Relaxed point defects in BeTe (F-43m)

Each is one defect in a periodic cell, named by the atoms that it adds and removes. Nearby atoms may have rearranged, and its site needn't be the most stable one. Unless it was free, the lattice is the bulk crystal's, which may come from another functional.

One interstitial H atom (Be5HTe5, net moment 1 μB), relaxed in r2SCAN+rVV10 with the lattice free:
11
Lattice="5.7517 0.0996 -0.1078 -2.818 -2.8133 -5.6435 -5.5401 2.9146 -8.564" pbc="T T T"
Be -2.692 0.181 -14.235
Be -5.659 0.054 -11.406
Te -4.396 1.244 -9.729
Be -2.693 0.036 -8.506
Te 1.624 -1.286 -7.207
Te -1.319 1.549 -7.16
Be 0.115 0.061 -5.821
Te 1.491 1.554 -4.45
Te -1.31 -1.372 -4.38
Be 3.147 0.3 -3.198
H 2.337 -0.548 -2.384
